Relaxed surfaces of LiO2Zr2N (P-3m1)

Miller indices refer to the conventional cell with roughly a = 3.2 Å, c = 7.2 Å. A slab's termination, or an adsorbate's site, needn't be the most stable one. Unless it was free, the lattice is the bulk crystal's, which may come from another functional.

A (0001) slab (4 Li, 4 N, 8 O and 8 Zr atoms), relaxed in RPBE:
24
Lattice="3.2166 0 0 0 5.5713 0 0 0 30.6432" pbc="T T F"
Li 0 0.04 7.964
O 1.608 4.739 8.792
O 0 1.753 8.887
Zr 0 3.665 10.085
Zr 1.608 0.961 10.163
N 1.608 2.806 11.411
N 0 5.541 11.413
Zr 0 1.864 12.687
Zr 1.608 4.623 12.695
O 1.608 0.921 13.975
O 0 3.724 13.987
Li 0 0.005 15.314
Li 1.608 2.78 15.329
O 0 1.864 16.668
O 1.608 4.633 16.656
Zr 0 3.734 17.948
Zr 1.608 0.922 17.956
N 1.608 2.816 19.231
N 0 5.551 19.232
Zr 0 1.825 20.481
Zr 1.608 4.692 20.558
O 1.608 1.033 21.756
O 0 3.618 21.851
Li 1.608 2.746 22.68

A (0001) slab with H added as an adsorbate (1 H, 8 Li, 8 N, 16 O and 16 Zr atoms), relaxed in RPBE with the first 26 atoms held:
49
Lattice="3.2166 5.5713 0 -3.2166 5.5713 0 0 0 30.6432" pbc="T T F"
Li 0 0.04 6.714
Li 0 5.611 6.714
O -1.608 4.739 7.542
O 1.608 4.739 7.542
O 0 1.753 7.637
O 0 7.324 7.637
Zr 0 3.665 8.835
Zr 0 9.236 8.835
Zr -1.608 6.532 8.913
Zr 1.608 6.532 8.913
N -1.608 2.806 10.161
N 1.608 2.806 10.161
N 0 5.541 10.163
N 0 11.112 10.163
Zr 0 1.864 11.437
Zr -1.608 4.623 11.445
Zr 1.608 4.623 11.445
Zr 0 7.435 11.437
O 0 3.724 12.737
O -1.608 6.493 12.725
O 1.608 6.493 12.725
O 0 9.296 12.737
Li 0 0.005 14.064
Li 0 5.577 14.064
Li -1.608 8.352 14.079
Li 1.608 8.352 14.079
O 0 1.854 15.409
O -1.607 4.642 15.42
O 1.607 4.642 15.42
O 0 7.425 15.415
Zr 0 3.716 16.698
Zr -1.61 6.497 16.704
Zr 1.61 6.497 16.704
Zr 0 9.289 16.699
N -1.615 2.818 18.001
N 1.615 2.818 18.001
N 0 5.542 18.021
N 0 11.102 18.018
Zr 0 1.848 19.243
Zr 0 7.424 19.281
Zr -1.607 4.647 19.375
Zr 1.607 4.647 19.375
O 0 3.659 20.449
O -1.605 6.552 20.47
O 1.605 6.552 20.47
O 0 9.241 20.463
Li -1.892 7.636 22.047
Li 1.892 7.636 22.047
H 0 2.036 23.141

A (0001) slab (8 Li, 8 N, 16 O and 16 Zr atoms), relaxed in RPBE with the first 26 atoms held:
48
Lattice="3.2166 5.5713 0 -3.2166 5.5713 0 0 0 30.6432" pbc="T T F"
Li 0 0.04 6.714
Li 0 5.611 6.714
O -1.608 4.739 7.542
O 1.608 4.739 7.542
O 0 1.753 7.637
O 0 7.324 7.637
Zr 0 3.665 8.835
Zr 0 9.236 8.835
Zr -1.608 6.532 8.913
Zr 1.608 6.532 8.913
N -1.608 2.806 10.161
N 1.608 2.806 10.161
N 0 5.541 10.163
N 0 11.112 10.163
Zr 0 1.864 11.437
Zr -1.608 4.623 11.445
Zr 1.608 4.623 11.445
Zr 0 7.435 11.437
O 0 3.724 12.737
O -1.608 6.493 12.725
O 1.608 6.493 12.725
O 0 9.296 12.737
Li 0 0.005 14.064
Li 0 5.577 14.064
Li -1.608 8.352 14.079
Li 1.608 8.352 14.079
O 0 1.862 15.448
O -1.619 4.639 15.401
O 1.619 4.639 15.401
O 0 7.449 15.395
Zr 0 3.75 16.694
Zr -1.58 6.49 16.703
Zr 1.58 6.49 16.703
Zr 0 9.294 16.696
N -1.605 2.821 17.977
N 1.605 2.821 17.977
N 0 5.55 17.977
N 0 11.124 17.986
Zr 0 1.84 19.228
Zr 0 7.388 19.223
Zr -1.577 4.704 19.313
Zr 1.577 4.704 19.313
O -1.619 6.604 20.506
O 1.619 6.604 20.506
O 0 3.616 20.62
O 0 9.198 20.57
Li -1.602 8.318 21.423
Li 1.602 8.318 21.423
